Relaxed structures from a DFT study of these cases:
- (cyclopentadienyl)tris(dimethylamido)hafnium adsorbed on Si(100)-(2×1), with one H on each dimer atom
- the reaction Si-H* + HfCp(NMe2)3 → Si-Hf(C5H5)(NMe2)2* + HNMe2 (HfCp(NMe2)3 = (cyclopentadienyl)tris(dimethylamido)hafnium) on Si(100)-(2×1), with one H on each dimer atom
- the reaction Si-H* + HfCp(NMe2)3 → Si-NMe2* + HfH(C5H5)(NMe2)2 (HfCp(NMe2)3 = (cyclopentadienyl)tris(dimethylamido)hafnium) on Si(100)-(2×1), with one H on each dimer atom

They can include metastable forms and reference structures, such as a clean host or a free molecule. Learned potentials proposed many of the starting structures, and made any amorphous part.

A slab (C11H47HfN3Si56), relaxed in r2SCAN+rVV10 with the first 32 atoms held:
118
Lattice="10.8715 0 0 0 10.8715 0 0 0 32.5" pbc="T T F"
H 0.806 0.806 6.006
H 6.239 0.804 6
H 1.912 1.912 6.006
H 7.35 1.914 6
H 3.524 3.524 6.006
H 8.957 3.522 6
H 4.63 4.63 6.006
H 10.068 4.632 6
H 0.804 6.239 6
H 6.242 6.242 6.006
H 7.348 7.348 6.006
H 1.914 7.35 6
H 3.522 8.957 6
H 8.959 8.959 6.006
H 4.632 10.068 6
H 10.066 10.066 6.006
Si 0 0 6.928
Si 5.436 0 6.928
Si 2.718 2.718 6.928
Si 8.154 2.718 6.928
Si 0 5.436 6.928
Si 5.436 5.436 6.928
Si 2.718 8.154 6.928
Si 8.154 8.154 6.928
Si 4.077 1.359 8.287
Si 9.513 1.359 8.287
Si 1.359 4.077 8.287
Si 6.795 4.077 8.287
Si 4.077 6.795 8.287
Si 9.513 6.795 8.287
Si 1.359 9.513 8.287
Si 6.795 9.513 8.287
Si 8.129 0.026 9.643
Si 5.459 2.696 9.646
Si 10.847 2.742 9.643
Si 8.175 5.412 9.644
Si 2.697 5.457 9.644
Si 0.025 8.13 9.644
Si 5.413 8.177 9.643
Si 2.742 10.847 9.643
Si 1.358 1.358 10.913
Si 4.079 4.078 10.923
Si 6.792 6.793 10.92
Si 9.51 9.514 10.912
Si 6.796 1.362 11.087
Si 9.508 4.074 11.084
Si 1.361 6.792 11.083
Si 4.08 9.514 11.084
Si 10.867 0.002 12.227
Si 2.717 2.713 12.23
Si 5.437 5.437 12.245
Si 8.153 8.156 12.228
Si 5.438 0.002 12.486
Si 8.151 2.719 12.495
Si 10.87 5.431 12.478
Si 2.724 8.15 12.481
Si 9.59 1.279 13.731
Si 4.005 1.439 13.726
Si 1.432 3.995 13.718
Si 6.715 4.154 13.744
Si 4.154 6.721 13.738
Si 9.437 6.869 13.713
Si 6.875 9.438 13.724
Si 1.282 9.584 13.705
Si 2.21 0.497 14.923
Si 0.512 2.206 14.947
Si 3.214 4.924 14.939
Si 7.655 5.951 14.947
Si 10.375 8.651 14.93
Si 8.673 10.35 14.941
Si 4.917 3.228 14.957
Si 5.949 7.656 14.951
H 2.58 0.078 16.307
H 0.144 2.579 16.347
H 2.814 5.281 16.332
H 8.07 5.587 16.334
H 5.579 8.057 16.342
H 10.758 8.273 16.324
H 8.315 10.701 16.345
H 5.243 2.868 16.368
H 5.695 0.573 16.592
H 5.401 5.573 17.122
H 7.492 2.198 17.164
C 5.532 0.437 17.677
H 4.488 0.161 17.818
H 6.487 4.441 17.932
H 6.159 10.453 17.976
C 5.761 5.238 18.111
H 2.484 1.213 18.153
C 7.285 1.926 18.214
H 3.349 6.293 18.255
H 7.914 1.053 18.446
N 5.878 1.626 18.422
H 6.3 6.089 18.557
H 7.613 2.749 18.853
N 4.669 4.791 18.947
H 1.737 3.626 19.011
C 2.643 1.604 19.146
C 3.752 5.881 19.192
C 2.242 2.877 19.602
Hf 4.798 2.878 19.663
H 4.257 6.711 19.711
H 2.914 5.563 19.812
C 3.294 0.939 20.215
H 3.725 10.821 20.18
C 2.65 3.009 20.949
N 6.224 3.203 21.084
H 6.579 1.137 21.246
H 6.129 5.291 21.2
C 3.298 1.807 21.331
H 2.507 3.874 21.58
C 6.859 2.075 21.734
H 7.956 2.153 21.689
C 6.604 4.451 21.708
H 7.694 4.599 21.67
H 3.728 1.598 22.3
H 6.583 1.999 22.798
H 6.315 4.486 22.771

A slab (C11H47HfN3Si56), relaxed in r2SCAN+rVV10 with the first 32 atoms held:
118
Lattice="10.8715 0 0 0 10.8715 0 0 0 32.5" pbc="T T F"
H 0.806 0.806 6.006
H 6.239 0.804 6
H 1.912 1.912 6.006
H 7.35 1.914 6
H 3.524 3.524 6.006
H 8.957 3.522 6
H 4.63 4.63 6.006
H 10.068 4.632 6
H 0.804 6.239 6
H 6.242 6.242 6.006
H 7.348 7.348 6.006
H 1.914 7.35 6
H 3.522 8.957 6
H 8.959 8.959 6.006
H 4.632 10.068 6
H 10.066 10.066 6.006
Si 0 0 6.928
Si 5.436 0 6.928
Si 2.718 2.718 6.928
Si 8.154 2.718 6.928
Si 0 5.436 6.928
Si 5.436 5.436 6.928
Si 2.718 8.154 6.928
Si 8.154 8.154 6.928
Si 4.077 1.359 8.287
Si 9.513 1.359 8.287
Si 1.359 4.077 8.287
Si 6.795 4.077 8.287
Si 4.077 6.795 8.287
Si 9.513 6.795 8.287
Si 1.359 9.513 8.287
Si 6.795 9.513 8.287
Si 8.125 0.027 9.64
Si 5.458 2.693 9.645
Si 10.85 2.741 9.644
Si 8.177 5.414 9.644
Si 2.699 5.455 9.643
Si 0.023 8.131 9.643
Si 5.412 8.179 9.644
Si 2.742 10.849 9.645
Si 1.363 1.361 10.919
Si 4.078 4.073 10.924
Si 6.794 6.796 10.918
Si 9.508 9.517 10.907
Si 6.789 1.356 11.089
Si 9.511 4.075 11.083
Si 1.365 6.795 11.078
Si 4.08 9.516 11.088
Si 10.866 0.002 12.221
Si 2.722 2.714 12.246
Si 5.441 5.432 12.235
Si 8.15 8.165 12.226
Si 5.434 0 12.503
Si 8.149 2.716 12.482
Si 0.007 5.435 12.474
Si 2.724 8.152 12.482
Si 9.585 1.282 13.717
Si 1.433 4.004 13.728
Si 6.723 4.149 13.731
Si 4.159 6.716 13.725
Si 9.446 6.879 13.695
Si 6.872 9.433 13.742
Si 1.276 9.587 13.705
Si 3.999 1.435 13.755
Si 2.178 0.505 14.934
Si 0.49 2.219 14.941
Si 3.223 4.934 14.946
Si 7.678 5.943 14.92
Si 5.96 7.623 14.947
Si 10.37 8.655 14.932
Si 8.674 10.362 14.942
Si 4.931 3.235 14.964
H 2.484 0.096 16.334
H 0.112 2.586 16.339
H 2.838 5.322 16.337
H 8.113 5.599 16.301
H 10.753 8.27 16.324
H 8.321 10.746 16.339
H 5.301 2.887 16.37
H 5.589 7.949 16.354
H 5.888 10.455 16.639
H 7.678 3.193 16.784
H 4.532 0.625 17.073
C 5.166 10.689 17.439
H 2.997 2.229 17.519
H 4.534 9.795 17.568
H 7.916 1.787 17.836
C 7.825 2.874 17.829
H 6.277 5.162 17.769
H 8.783 3.303 18.161
H 7.445 9.728 18.36
C 3.162 2.415 18.57
H 3.804 4.541 18.583
N 5.836 0.192 18.662
N 6.735 3.301 18.687
C 6.638 4.744 18.723
H 7.619 5.201 18.919
C 3.582 3.64 19.134
C 6.691 9.987 19.12
H 6.115 9.07 19.319
H 2.679 0.454 19.507
H 5.96 5.076 19.511
C 2.987 1.483 19.619
Hf 5.492 1.97 19.612
H 7.215 10.273 20.032
C 3.663 3.472 20.534
C 3.297 2.137 20.835
H 8.036 3.066 21.108
N 6.511 1.654 21.342
H 3.964 4.221 21.252
H 3.258 1.701 21.822
C 7.677 2.348 21.846
H 5.183 0.117 21.894
H 8.494 1.644 22.066
C 6.026 0.683 22.301
H 6.807 10.825 22.561
H 7.46 2.889 22.78
H 5.694 1.154 23.239

A slab (C11H47HfN3Si56), relaxed in r2SCAN+rVV10 with the first 32 atoms held:
118
Lattice="10.8715 0 0 0 10.8715 0 0 0 32.5" pbc="T T F"
H 0.806 0.806 6.006
H 6.239 0.804 6
H 1.912 1.912 6.006
H 7.35 1.914 6
H 3.524 3.524 6.006
H 8.957 3.522 6
H 4.63 4.63 6.006
H 10.068 4.632 6
H 0.804 6.239 6
H 6.242 6.242 6.006
H 7.348 7.348 6.006
H 1.914 7.35 6
H 3.522 8.957 6
H 8.959 8.959 6.006
H 4.632 10.068 6
H 10.066 10.066 6.006
Si 0 0 6.928
Si 5.436 0 6.928
Si 2.718 2.718 6.928
Si 8.154 2.718 6.928
Si 0 5.436 6.928
Si 5.436 5.436 6.928
Si 2.718 8.154 6.928
Si 8.154 8.154 6.928
Si 4.077 1.359 8.287
Si 9.513 1.359 8.287
Si 1.359 4.077 8.287
Si 6.795 4.077 8.287
Si 4.077 6.795 8.287
Si 9.513 6.795 8.287
Si 1.359 9.513 8.287
Si 6.795 9.513 8.287
Si 8.133 0.021 9.644
Si 5.459 2.696 9.643
Si 10.849 2.741 9.643
Si 8.177 5.412 9.643
Si 2.693 5.462 9.643
Si 0.026 8.131 9.645
Si 5.411 8.177 9.643
Si 2.74 10.848 9.644
Si 1.358 1.358 10.918
Si 4.074 4.08 10.914
Si 6.793 6.794 10.914
Si 9.517 9.513 10.92
Si 6.795 1.356 11.08
Si 9.516 4.079 11.083
Si 1.362 6.799 11.088
Si 4.072 9.509 11.085
Si 0.003 0.001 12.241
Si 2.718 2.719 12.228
Si 5.43 5.44 12.23
Si 8.158 8.148 12.227
Si 8.157 2.715 12.475
Si 0.004 5.441 12.486
Si 2.717 8.156 12.501
Si 5.433 10.867 12.478
Si 9.587 1.287 13.727
Si 3.999 1.432 13.715
Si 1.438 4.003 13.722
Si 6.718 4.147 13.704
Si 4.157 6.719 13.741
Si 9.441 6.873 13.728
Si 6.873 9.433 13.71
Si 1.278 9.592 13.745
Si 2.207 0.525 14.946
Si 0.502 2.224 14.945
Si 4.942 3.212 14.93
Si 3.24 4.908 14.939
Si 7.649 5.926 14.927
Si 5.966 7.641 14.94
Si 8.647 10.371 14.937
Si 10.349 8.669 14.955
H 2.597 0.185 16.345
H 0.129 2.614 16.339
H 5.322 2.836 16.325
H 2.88 5.248 16.346
H 7.997 5.521 16.32
H 5.643 8.022 16.345
H 8.234 10.752 16.32
H 10.707 8.304 16.357
H 10.427 5.978 16.713
H 3.118 7.572 16.65
H 1.973 8.806 17.197
C 2.911 8.305 17.445
H 3.711 9.061 17.409
H 10.825 0.134 17.472
H 1.086 5.731 17.573
C 0.011 5.854 17.709
H 8.666 7.456 17.885
H 10.478 4.918 18.128
H 9.75 9.764 18.126
H 4.337 6.253 18.305
C 10.459 10.543 18.407
N 10.613 6.984 18.568
H 1.969 0.738 18.743
N 2.835 7.665 18.75
C 9.197 7.16 18.804
H 9.907 0.457 18.949
C 4.085 7.014 19.06
H 4.922 7.731 19.075
H 8.72 6.237 19.172
N 0.671 10.003 19.189
H 9.016 7.947 19.545
C 1.584 0.174 19.607
Hf 1.066 8.053 19.687
H 4.041 6.521 20.03
H 2.45 10.626 20.129
H 1.105 0.901 20.283
H 2.32 5.616 21.349
H 10.528 5.844 21.489
C 1.775 6.516 21.591
C 0.371 6.633 21.669
C 2.34 7.785 21.88
H 3.393 8.023 21.892
C 0.064 7.978 21.984
H 9.946 8.394 22.105
C 1.284 8.686 22.127
H 1.381 9.735 22.362

A slab (C11H47HfN3Si56), relaxed in r2SCAN+rVV10 with the first 32 atoms held:
118
Lattice="10.8715 0 0 0 10.8715 0 0 0 32.5" pbc="T T F"
H 0.806 0.806 6.006
H 6.239 0.804 6
H 1.912 1.912 6.006
H 7.35 1.914 6
H 3.524 3.524 6.006
H 8.957 3.522 6
H 4.63 4.63 6.006
H 10.068 4.632 6
H 0.804 6.239 6
H 6.242 6.242 6.006
H 7.348 7.348 6.006
H 1.914 7.35 6
H 3.522 8.957 6
H 8.959 8.959 6.006
H 4.632 10.068 6
H 10.066 10.066 6.006
Si 0 0 6.928
Si 5.436 0 6.928
Si 2.718 2.718 6.928
Si 8.154 2.718 6.928
Si 0 5.436 6.928
Si 5.436 5.436 6.928
Si 2.718 8.154 6.928
Si 8.154 8.154 6.928
Si 4.077 1.359 8.287
Si 9.513 1.359 8.287
Si 1.359 4.077 8.287
Si 6.795 4.077 8.287
Si 4.077 6.795 8.287
Si 9.513 6.795 8.287
Si 1.359 9.513 8.287
Si 6.795 9.513 8.287
Si 8.13 0.024 9.644
Si 5.457 2.698 9.644
Si 10.848 2.742 9.644
Si 8.176 5.414 9.643
Si 2.695 5.459 9.645
Si 0.027 8.129 9.642
Si 5.412 8.178 9.645
Si 2.742 10.847 9.643
Si 1.361 1.359 10.914
Si 4.078 4.079 10.923
Si 6.793 6.794 10.919
Si 9.516 9.51 10.912
Si 6.792 1.362 11.083
Si 9.511 4.08 11.083
Si 1.361 6.795 11.087
Si 4.075 9.512 11.086
Si 2.72 2.714 12.233
Si 5.432 5.442 12.242
Si 8.159 8.152 12.228
Si 0.002 10.869 12.226
Si 5.432 0.003 12.483
Si 8.148 2.725 12.482
Si -0.001 5.437 12.486
Si 2.72 8.152 12.493
Si 9.584 1.282 13.708
Si 4.001 1.437 13.733
Si 1.437 3.999 13.719
Si 6.716 4.159 13.731
Si 4.151 6.719 13.746
Si 9.434 6.87 13.73
Si 6.873 9.437 13.709
Si 1.283 9.592 13.724
Si 2.208 0.507 14.948
Si 0.5 2.206 14.925
Si 5.953 7.659 14.944
Si 10.355 8.674 14.933
Si 8.653 10.372 14.931
Si 4.928 3.228 14.952
Si 3.216 4.922 14.954
Si 7.646 5.946 14.957
H 2.577 0.128 16.346
H 0.094 2.572 16.312
H 5.317 2.851 16.344
H 2.794 5.265 16.345
H 5.613 8.082 16.331
H 10.722 8.321 16.334
H 8.278 10.749 16.328
H 8.02 5.567 16.352
H 3.112 7.577 16.635
H 0.159 5.918 16.936
H 4.767 5.949 17.495
H 2.079 3.292 17.606
C 2.812 7.764 17.681
H 1.768 8.071 17.676
C 10.759 5.791 17.975
H 3.416 8.617 18.028
H 3.511 2.406 18.137
H 10.554 3.583 18.176
C 2.514 2.752 18.451
C 4.425 6.225 18.507
N 3.019 6.601 18.512
H 1.899 1.851 18.621
C 10.513 4.563 18.626
H 5.062 7.056 18.842
H 10.731 7.885 18.753
C 10.612 6.827 18.932
H 4.605 5.369 19.161
N 2.596 3.595 19.625
Hf 1.77 5.468 19.676
C 10.216 4.837 19.984
C 10.27 6.236 20.17
H 4.284 2.594 20.407
C 3.268 2.902 20.704
H 9.989 4.099 20.738
H 2.733 1.985 20.999
H 3.721 7.506 21.03
H 10.103 6.763 21.097
H 3.354 3.545 21.58
N 2.289 6.067 21.55
C 3.232 7.104 21.916
H 0.913 4.75 22.447
H 2.737 7.936 22.441
H 4.009 6.716 22.592
C 1.615 5.542 22.718
H 1.053 6.322 23.256
H 2.331 5.109 23.433

A slab (C11H47HfN3Si56), relaxed in r2SCAN+rVV10 with the first 32 atoms held:
118
Lattice="10.8715 0 0 0 10.8715 0 0 0 32.5" pbc="T T F"
H 0.806 0.806 6.006
H 6.239 0.804 6
H 1.912 1.912 6.006
H 7.35 1.914 6
H 3.524 3.524 6.006
H 8.957 3.522 6
H 4.63 4.63 6.006
H 10.068 4.632 6
H 0.804 6.239 6
H 6.242 6.242 6.006
H 7.348 7.348 6.006
H 1.914 7.35 6
H 3.522 8.957 6
H 8.959 8.959 6.006
H 4.632 10.068 6
H 10.066 10.066 6.006
Si 0 0 6.928
Si 5.436 0 6.928
Si 2.718 2.718 6.928
Si 8.154 2.718 6.928
Si 0 5.436 6.928
Si 5.436 5.436 6.928
Si 2.718 8.154 6.928
Si 8.154 8.154 6.928
Si 4.077 1.359 8.287
Si 9.513 1.359 8.287
Si 1.359 4.077 8.287
Si 6.795 4.077 8.287
Si 4.077 6.795 8.287
Si 9.513 6.795 8.287
Si 1.359 9.513 8.287
Si 6.795 9.513 8.287
Si 8.131 0.024 9.644
Si 5.46 2.693 9.642
Si 10.848 2.742 9.644
Si 8.176 5.415 9.644
Si 2.694 5.46 9.643
Si 0.022 8.132 9.643
Si 5.413 8.177 9.645
Si 2.743 10.847 9.642
Si 1.361 1.357 10.914
Si 4.078 4.076 10.912
Si 6.796 6.797 10.921
Si 9.511 9.512 10.919
Si 6.794 1.359 11.085
Si 9.511 4.08 11.084
Si 1.356 6.796 11.083
Si 4.077 9.513 11.086
Si 2.719 2.718 12.226
Si 5.438 5.43 12.229
Si 8.15 8.16 12.24
Si 0.004 10.869 12.23
Si 5.438 -0.001 12.489
Si 8.152 2.721 12.484
Si 10.866 5.442 12.485
Si 2.715 8.154 12.484
Si 9.591 1.283 13.712
Si 4.002 1.439 13.721
Si 1.432 4 13.713
Si 6.719 4.155 13.731
Si 4.154 6.715 13.712
Si 9.432 6.878 13.732
Si 6.869 9.439 13.741
Si 1.279 9.586 13.731
Si 2.208 0.516 14.93
Si 0.503 2.215 14.935
Si 4.928 3.224 14.947
Si 3.223 4.925 14.926
Si 5.928 7.645 14.946
Si 8.667 10.377 14.946
Si 7.641 5.95 14.951
Si 10.361 8.664 14.959
H 2.589 0.155 16.326
H 0.128 2.591 16.331
H 5.297 2.844 16.344
H 2.828 5.298 16.315
H 8.029 5.571 16.342
H 5.493 7.995 16.331
H 8.319 10.795 16.334
H 10.736 8.286 16.354
H 5.775 10.299 16.731
H 2.877 8.423 16.901
H 7.422 8.633 17.438
H 4.948 6.077 17.626
C 5.516 10.431 17.796
H 4.484 10.775 17.845
C 2.56 8.356 17.933
H 6.159 0.368 18.176
H 6.354 5.21 18.253
H 2.388 6.159 18.27
C 5.319 5.508 18.484
C 7.101 8.807 18.479
N 5.706 9.208 18.546
H 4.723 4.583 18.551
H 2.442 10.494 18.567
C 2.306 7.165 18.652
C 2.343 9.447 18.811
H 7.764 9.589 18.882
H 7.272 7.886 19.039
N 5.252 6.292 19.699
Hf 4.37 8.131 19.69
C 1.935 7.522 19.973
C 1.956 8.931 20.066
H 6.834 5.276 20.66
C 5.78 5.55 20.823
H 1.69 6.829 20.765
H 1.737 9.516 20.946
H 5.229 4.611 20.989
H 6.655 9.323 21.114
N 4.714 8.675 21.625
H 5.72 6.146 21.734
C 6.005 9.235 21.986
H 5.9 10.238 22.427
H 2.912 8.118 22.557
H 6.518 8.607 22.73
C 3.871 8.577 22.795
H 3.677 9.564 23.242
H 4.347 7.963 23.575

A slab (C11H47HfN3Si56), relaxed in r2SCAN+rVV10 with the first 32 atoms held:
118
Lattice="10.8715 0 0 0 10.8715 0 0 0 32.5" pbc="T T F"
H 0.806 0.806 6.006
H 6.239 0.804 6
H 1.912 1.912 6.006
H 7.35 1.914 6
H 3.524 3.524 6.006
H 8.957 3.522 6
H 4.63 4.63 6.006
H 10.068 4.632 6
H 0.804 6.239 6
H 6.242 6.242 6.006
H 7.348 7.348 6.006
H 1.914 7.35 6
H 3.522 8.957 6
H 8.959 8.959 6.006
H 4.632 10.068 6
H 10.066 10.066 6.006
Si 0 0 6.928
Si 5.436 0 6.928
Si 2.718 2.718 6.928
Si 8.154 2.718 6.928
Si 0 5.436 6.928
Si 5.436 5.436 6.928
Si 2.718 8.154 6.928
Si 8.154 8.154 6.928
Si 4.077 1.359 8.287
Si 9.513 1.359 8.287
Si 1.359 4.077 8.287
Si 6.795 4.077 8.287
Si 4.077 6.795 8.287
Si 9.513 6.795 8.287
Si 1.359 9.513 8.287
Si 6.795 9.513 8.287
Si 8.129 0.023 9.643
Si 5.46 2.695 9.643
Si 10.85 2.741 9.644
Si 8.176 5.412 9.644
Si 2.696 5.459 9.644
Si 0.025 8.131 9.643
Si 5.412 8.178 9.644
Si 2.74 10.848 9.644
Si 1.36 1.359 10.919
Si 4.078 4.076 10.918
Si 6.793 6.795 10.917
Si 9.513 9.514 10.915
Si 6.792 1.356 11.085
Si 9.513 4.077 11.083
Si 1.363 6.798 11.083
Si 4.075 9.512 11.087
Si 10.866 0.004 12.233
Si 2.725 2.712 12.234
Si 5.433 5.439 12.234
Si 8.157 8.152 12.228
Si 5.431 0 12.489
Si 8.153 2.715 12.481
Si 0.006 5.437 12.479
Si 2.718 8.156 12.492
Si 9.585 1.285 13.73
Si 3.997 1.431 13.742
Si 1.44 4 13.713
Si 6.718 4.149 13.716
Si 4.151 6.715 13.737
Si 9.445 6.872 13.72
Si 6.872 9.433 13.717
Si 1.279 9.598 13.725
Si 0.504 2.224 14.939
Si 4.933 3.229 14.945
Si 3.221 4.92 14.949
Si 7.662 5.929 14.931
Si 5.966 7.63 14.93
Si 10.36 8.668 14.94
Si 8.649 10.365 14.945
Si 2.198 0.511 14.957
H 0.123 2.641 16.321
H 5.327 2.875 16.341
H 2.834 5.277 16.345
H 8.033 5.558 16.33
H 5.638 7.989 16.339
H 10.745 8.297 16.334
H 8.245 10.735 16.334
H 2.537 0.108 16.355
H 4.757 0.557 16.934
H 3.298 7.982 16.924
H 10.63 0.117 17.265
H 4.959 9.741 17.408
C 4.848 10.751 17.797
H 0.97 7.193 17.986
C 3.132 7.716 17.958
H 1.042 1.028 18.07
H 3.292 2.013 18.209
H 5.782 0.155 18.314
C 0.168 0.401 18.25
H 9.689 8.987 18.428
C 1.904 7.299 18.517
H 10.272 1.019 18.743
N 3.704 10.858 18.672
H 5.139 8.014 18.892
C 4.101 7.734 18.994
N 0.507 10.114 19.042
C 3.523 1.373 19.076
C 10.194 9.337 19.342
H 4.431 1.777 19.547
Hf 2.402 9.552 19.563
H 2.705 1.473 19.796
C 2.105 7.082 19.9
H 10.437 8.461 19.948
H 9.462 9.933 19.907
C 3.466 7.345 20.192
H 1.357 6.767 20.613
H 3.929 7.275 21.165
N 2.463 10.159 21.516
H 4.553 9.936 21.562
H 0.424 10.52 21.823
C 3.717 10.145 22.236
C 1.358 10.491 22.386
H 3.918 0.245 22.712
H 1.5 0.605 22.856
H 3.733 9.385 23.036
H 1.242 9.762 23.205

A slab (C9H40HfN2Si56), relaxed in r2SCAN+rVV10 with the first 32 atoms held:
108
Lattice="10.8715 0 0 0 10.8715 0 0 0 32.5" pbc="T T F"
H 0.806 0.806 6.006
H 6.239 0.804 6
H 1.912 1.912 6.006
H 7.35 1.914 6
H 3.524 3.524 6.006
H 8.957 3.522 6
H 4.63 4.63 6.006
H 10.068 4.632 6
H 0.804 6.239 6
H 6.242 6.242 6.006
H 7.348 7.348 6.006
H 1.914 7.35 6
H 3.522 8.957 6
H 8.959 8.959 6.006
H 4.632 10.068 6
H 10.066 10.066 6.006
Si 0 0 6.928
Si 5.436 0 6.928
Si 2.718 2.718 6.928
Si 8.154 2.718 6.928
Si 0 5.436 6.928
Si 5.436 5.436 6.928
Si 2.718 8.154 6.928
Si 8.154 8.154 6.928
Si 4.077 1.359 8.287
Si 9.513 1.359 8.287
Si 1.359 4.077 8.287
Si 6.795 4.077 8.287
Si 4.077 6.795 8.287
Si 9.513 6.795 8.287
Si 1.359 9.513 8.287
Si 6.795 9.513 8.287
Si 8.131 0.027 9.644
Si 5.464 2.691 9.644
Si 10.846 2.739 9.641
Si 2.697 5.459 9.64
Si 0.019 8.133 9.641
Si 5.412 8.177 9.641
Si 2.747 10.848 9.648
Si 8.175 5.413 9.65
Si 1.353 1.355 10.914
Si 4.08 4.074 10.91
Si 6.793 6.805 10.922
Si 9.511 9.518 10.917
Si 6.8 1.361 11.093
Si 9.503 4.059 11.087
Si 1.356 6.794 11.072
Si 4.095 9.519 11.09
Si 10.867 0 12.238
Si 2.712 2.719 12.218
Si 5.439 5.43 12.227
Si 8.134 8.187 12.238
Si 8.163 2.695 12.519
Si 10.862 5.43 12.46
Si 2.718 8.158 12.463
Si 5.466 10.869 12.508
Si 3.999 1.436 13.703
Si 1.422 4.002 13.706
Si 6.714 4.153 13.74
Si 4.148 6.726 13.694
Si 9.426 6.873 13.674
Si 1.284 9.577 13.711
Si 9.577 1.22 13.769
Si 6.93 9.484 13.797
Si 2.219 0.5 14.921
Si 0.515 2.199 14.921
Si 4.88 3.246 14.92
Si 3.197 4.955 14.915
Si 7.636 5.981 14.914
Si 5.928 7.666 14.908
Si 10.356 8.638 14.9
Si 8.685 10.37 15.17
H 8.619 3.267 16.047
H 10.814 8.099 16.218
H 2.607 0.137 16.322
H 0.185 2.559 16.334
H 5.176 2.868 16.331
H 2.825 5.327 16.315
H 8.029 5.681 16.326
H 5.522 7.96 16.312
H 7.454 1.976 16.359
C 8.009 2.806 16.838
H 7.257 3.536 17.164
H 0.546 9.877 17.386
Hf 8.537 0.351 17.853
N 8.819 2.324 17.935
H 10.165 3.943 17.951
H 5.1 9.546 17.975
H 4.711 1.089 18.154
H 9.461 8.252 18.248
H 6.717 8.899 18.224
C 10.76 10.065 18.221
N 6.582 0.131 18.334
H 6.055 2.148 18.618
C 9.494 3.393 18.625
C 6.025 9.681 18.55
C 5.636 1.15 18.745
C 9.728 9.205 18.682
H 0.57 1.178 18.928
C 10.783 0.331 19.048
H 8.77 4.117 19.024
H 10.082 3.005 19.456
H 5.786 9.512 19.612
H 5.358 1.029 19.802
C 9.119 9.818 19.8
C 9.757 0.194 20.014
H 8.296 9.422 20.375
H 9.502 0.909 20.782

A slab (C9H40HfN2Si56), relaxed in r2SCAN+rVV10 with the first 32 atoms held:
108
Lattice="10.8715 0 0 0 10.8715 0 0 0 32.5" pbc="T T F"
H 0.806 0.806 6.006
H 6.239 0.804 6
H 1.912 1.912 6.006
H 7.35 1.914 6
H 3.524 3.524 6.006
H 8.957 3.522 6
H 4.63 4.63 6.006
H 10.068 4.632 6
H 0.804 6.239 6
H 6.242 6.242 6.006
H 7.348 7.348 6.006
H 1.914 7.35 6
H 3.522 8.957 6
H 8.959 8.959 6.006
H 4.632 10.068 6
H 10.066 10.066 6.006
Si 0 0 6.928
Si 5.436 0 6.928
Si 2.718 2.718 6.928
Si 8.154 2.718 6.928
Si 0 5.436 6.928
Si 5.436 5.436 6.928
Si 2.718 8.154 6.928
Si 8.154 8.154 6.928
Si 4.077 1.359 8.287
Si 9.513 1.359 8.287
Si 1.359 4.077 8.287
Si 6.795 4.077 8.287
Si 4.077 6.795 8.287
Si 9.513 6.795 8.287
Si 1.359 9.513 8.287
Si 6.795 9.513 8.287
Si 8.127 0.023 9.642
Si 5.464 2.689 9.642
Si 10.849 2.744 9.643
Si 8.177 5.413 9.648
Si 2.695 5.456 9.641
Si 0.02 8.134 9.642
Si 5.415 8.178 9.643
Si 2.743 10.849 9.649
Si 1.354 1.36 10.918
Si 4.081 4.071 10.909
Si 6.799 6.804 10.921
Si 9.505 9.512 10.916
Si 6.795 1.355 11.09
Si 9.512 4.072 11.089
Si 1.357 6.794 11.074
Si 4.089 9.517 11.09
Si 10.845 0.015 12.227
Si 2.727 2.713 12.227
Si 5.435 5.436 12.219
Si 8.15 8.165 12.249
Si 8.161 2.701 12.493
Si 10.87 5.443 12.48
Si 2.715 8.154 12.467
Si 5.457 10.861 12.508
Si 4.007 1.428 13.73
Si 1.438 4.003 13.703
Si 6.721 4.151 13.704
Si 4.147 6.717 13.706
Si 9.445 6.885 13.731
Si 1.266 9.589 13.682
Si 9.552 1.24 13.763
Si 6.921 9.462 13.777
Si 2.185 0.499 14.903
Si 0.505 2.205 14.895
Si 4.93 3.239 14.925
Si 3.221 4.932 14.93
Si 7.646 5.939 14.924
Si 5.943 7.639 14.914
Si 10.355 8.704 14.928
Si 8.629 10.409 15.15
H 2.48 0.102 16.314
H 0.219 2.579 16.306
H 5.338 2.89 16.317
H 2.846 5.308 16.328
H 7.996 5.565 16.332
H 5.543 7.947 16.324
H 10.859 8.258 16.264
H 4.546 0.648 16.801
H 5.678 10.182 16.767
H 7.845 2.813 17.232
H 9.483 3.472 17.203
H 8.796 7.873 17.288
C 5.228 0.065 17.429
Hf 8.076 0.098 17.831
C 8.755 2.939 17.826
N 6.243 0.913 18.017
C 8.639 8.518 18.138
H 4.627 10.406 18.185
N 9.289 1.65 18.266
H 0.354 2.444 18.47
H 4.974 2.538 18.456
H 6.45 8.336 18.485
H 10.685 9.287 18.566
H 8.516 3.584 18.683
C 7.403 8.743 18.788
C 9.638 9.247 18.829
C 5.689 1.865 18.949
C 10.501 1.843 19.033
H 0.101 0.89 19.268
H 6.479 2.474 19.391
H 5.15 1.358 19.764
C 7.628 9.624 19.868
C 9.011 9.934 19.894
H 10.298 2.377 19.974
H 6.879 10.002 20.548
H 9.494 10.585 20.607
